Relaxed surfaces of YO2 (C2/m)

Miller indices refer to the conventional cell with roughly a = 6.8 Å, b = 3.7 Å, c = 6.2 Å, beta = 96.0°. A slab's termination, or an adsorbate's site, needn't be the most stable one. Unless it was free, the lattice is the bulk crystal's, which may come from another functional.

A (100) slab (40 O and 20 Y atoms), relaxed in r2SCAN with the first 30 atoms held:
60
Lattice="6.1875 0 0 0 7.5023 0 0 0 31.9295" pbc="T T F"
Y 1.667 1.876 12.459
Y 1.667 5.627 12.459
O 5.567 1.876 12.724
O 5.567 5.627 12.724
O 3.054 0 13.11
O 3.054 3.751 13.11
O 3.925 0 14.302
O 3.925 3.751 14.302
O 1.412 1.876 14.688
O 1.412 5.627 14.688
Y 5.313 1.876 14.953
Y 5.313 5.627 14.953
Y 2.063 0 15.785
Y 2.063 3.751 15.785
O 5.963 0 16.05
O 5.963 3.751 16.05
O 3.45 1.876 16.436
O 3.45 5.627 16.436
O 4.321 1.876 17.628
O 4.321 5.627 17.628
O 1.808 0 18.014
O 1.808 3.751 18.014
Y 5.708 0 18.279
Y 5.708 3.751 18.279
Y 2.459 1.876 19.111
Y 2.459 5.627 19.111
O 0.171 1.876 19.375
O 0.171 5.627 19.375
O 3.846 0 19.762
O 3.846 3.751 19.762
O 3.362 0 7.778
O 0.515 1.875 8.125
O 0.515 5.628 8.125
Y 4.558 1.665 8.542
Y 4.558 5.837 8.542
Y 1.408 0 8.989
Y 1.044 3.751 9.135
O 5.01 3.751 9.379
O 5.339 0 9.616
O 2.594 1.998 9.76
O 2.594 5.504 9.76
O 3.541 1.887 10.899
O 3.541 5.616 10.899
O 1.103 0 11.411
O 0.941 3.751 11.371
Y 4.877 3.751 11.63
Y 4.968 0 11.738
O 4.697 0.047 20.934
O 4.697 3.705 20.934
O 2.274 1.876 21.279
O 2.202 5.626 21.27
Y 0.033 1.876 21.652
Y 6.045 5.627 21.739
Y 2.864 3.793 22.435
Y 2.864 7.461 22.434
O 0.678 3.757 22.589
O 0.678 7.497 22.588
O 4.093 5.627 22.994
O 4.277 1.877 23.152
O 3.165 1.875 23.934

A (31-1) slab (24 O and 12 Y atoms), relaxed in r2SCAN with the first 15 atoms held:
36
Lattice="6.5482 0 0 2.9507 6.2782 0 0 0 26.5566" pbc="T T F"
Y 7.105 1.571 11.406
O 5.078 2.899 11.396
O 2.765 1.075 11.553
O 3.511 5.597 11.885
O 7.745 3.774 12.043
Y 5.719 5.101 12.033
Y 3.881 1.966 13.283
O 1.855 3.293 13.273
O 6.089 1.469 13.431
O 6.836 5.992 13.763
O 4.522 4.168 13.92
Y 9.044 5.495 13.91
Y 7.206 2.36 15.161
O 5.18 3.687 15.151
O 2.866 1.864 15.309
O 5.285 2.267 7.72
O 2.596 0.238 7.754
Y 0.491 0.979 8.07
Y 5.363 4.374 8.326
O 3.331 5.006 8.269
Y 3.701 1.218 9.366
O 1.574 2.395 9.404
O 5.842 0.625 9.867
O 6.627 5.157 9.968
Y 2.269 4.63 10.132
O 4.349 3.358 10.235
O 0.672 0.112 15.615
O 7.861 4.543 15.781
Y 5.832 5.913 15.791
O 2.176 4.186 16.852
Y 4.059 2.695 17.013
O 6.172 2.175 17.119
O 4.028 0.51 17.44
Y 6.144 0.046 17.541
O 4.506 4.949 17.789
O 3.709 4.417 18.777

A (401) slab (28 O and 14 Y atoms), relaxed in r2SCAN:
42
Lattice="3.7512 0 0 -1.8756 13.197 0 0 0 26.3865" pbc="T T F"
O 1.876 11.88 7.803
O 0 8.507 8.306
Y 1.876 9.776 8.583
Y 0 12.768 8.586
O 0 1.17 8.829
O 1.876 5.905 9.333
O 0 2.392 9.595
O 0 10.794 9.554
Y 0 6.901 9.956
Y 1.876 3.921 10.164
O 1.876 8.418 10.488
O 1.876 0.033 10.797
O 0 4.691 11.004
O 1.876 9.572 11.36
Y 0 0.914 11.629
Y 0 11.085 11.694
O 1.876 2.4 11.967
O 0 7.213 12.302
O 1.876 11.994 12.53
O 1.876 3.589 12.835
Y 0 5.125 13.196
Y 1.876 8.072 13.19
O 0 9.608 13.552
O 0 1.203 13.856
O 1.876 5.984 14.085
O 0 10.797 14.419
Y 1.876 2.112 14.692
Y 1.876 12.283 14.757
O 0 3.625 15.027
O 1.876 8.506 15.383
O 0 13.164 15.589
O 0 4.779 15.898
Y 0 9.276 16.222
Y 1.876 6.296 16.43
O 1.876 2.402 16.832
O 1.876 10.805 16.792
O 0 7.291 17.053
O 1.876 12.027 17.557
Y 1.876 0.429 17.801
Y 0 3.421 17.803
O 1.876 4.689 18.08
O 0 1.317 18.584

A (023) slab (32 O and 16 Y atoms), relaxed in r2SCAN:
48
Lattice="6.6988 0 0 2.618 8.3313 0 0 0 26.8862" pbc="T T F"
Y 8.55 7.205 7.885
O 3.929 7.853 8.003
O 2.707 5.398 8.424
O 6.974 3.244 9.077
Y 4.73 6.047 9.117
O 5.78 0.418 9.322
O 6.955 6.421 9.252
O 5.784 3.782 9.507
Y 1.103 1.025 9.627
Y 1.593 4.813 10.302
O 3.541 1.986 10.372
O 4.817 7.696 10.645
O 2.33 2.565 10.914
O 3.759 5.136 10.895
Y 7.014 8.096 10.885
Y 4.881 3.464 11.78
O 0.316 0.748 11.872
O 8.204 6.466 11.909
O 7.066 3.869 12.122
O 5.692 1.249 12.264
Y 3.692 6.83 12.384
Y 1.532 2.255 13.227
O 6.234 7.789 13.182
O 4.884 5.18 13.403
O 3.701 2.616 13.484
O 2.351 0.007 13.704
Y 7.053 5.541 13.659
Y 4.893 0.966 14.502
O 2.893 6.547 14.622
O 1.52 3.927 14.764
O 7.08 1.33 14.977
O 8.269 7.048 15.014
Y 3.704 4.332 15.106
O 4.826 2.66 15.991
O 6.255 5.231 15.972
Y 4.19 8.031 16.002
O 3.768 0.1 16.242
O 5.045 5.81 16.514
Y 6.992 2.982 16.584
Y 7.482 6.771 17.259
O 2.801 4.014 17.379
O 1.631 1.375 17.634
O 2.805 7.378 17.564
Y 3.856 1.748 17.769
O 1.611 4.552 17.809
O 5.878 2.397 18.462
O 7.274 8.274 18.883
Y 6.734 0.59 19.001

A (601) slab (40 O and 20 Y atoms), relaxed in r2SCAN:
60
Lattice="3.7512 0 0 -1.8756 19.2481 0 0 0 26.5464" pbc="T T F"
O 1.875 18.347 7.784
O 0 14.952 8.023
Y 1.875 16.191 8.399
Y 0 19.173 8.633
O 1.875 12.279 8.852
O 0 1.499 8.995
O 0 8.899 9.128
O -0.001 17.131 9.447
Y 1.875 10.177 9.503
Y 0 13.221 9.554
O 0 2.656 9.855
O 1.876 6.191 9.886
O 1.876 14.699 10.202
Y 1.876 4.135 10.54
O 0 11.053 10.504
Y 0.001 7.127 10.589
O 1.876 0.215 10.875
O 1.875 15.783 11.159
O 1.875 8.6 11.275
O 0 4.826 11.44
Y 0 17.262 11.603
Y 0 1.028 11.782
O 0 13.385 11.945
O 1.876 2.478 12.219
O 1.876 9.712 12.188
O 1.876 18.1 12.519
Y 0 11.23 12.684
O 0 7.229 12.925
Y 1.875 14.166 12.885
O 1.875 3.584 13.189
O 0 15.664 13.358
O 1.875 12.019 13.621
Y 0 5.082 13.662
Y 1.876 8.018 13.862
O 0 1.148 14.027
O 0 16.77 14.328
O 0 9.536 14.359
O 1.876 5.863 14.601
Y 1.875 18.22 14.764
Y 1.876 1.986 14.943
O 1.875 14.422 15.107
O 0 10.648 15.271
O 0.001 3.465 15.387
O 0 19.033 15.671
O 1.875 8.195 16.043
Y 1.875 12.121 15.957
Y 0 15.113 16.007
O 0 4.549 16.345
O 0 13.057 16.66
O 1.876 16.593 16.692
Y 1.876 6.027 16.993
Y 0 9.071 17.043
O 1.876 2.117 17.099
O 1.875 10.35 17.418
O 1.876 17.749 17.551
O 0 6.969 17.694
Y 1.876 0.075 17.914
Y 0 3.057 18.148
O 1.876 4.296 18.523
O 0 0.901 18.762
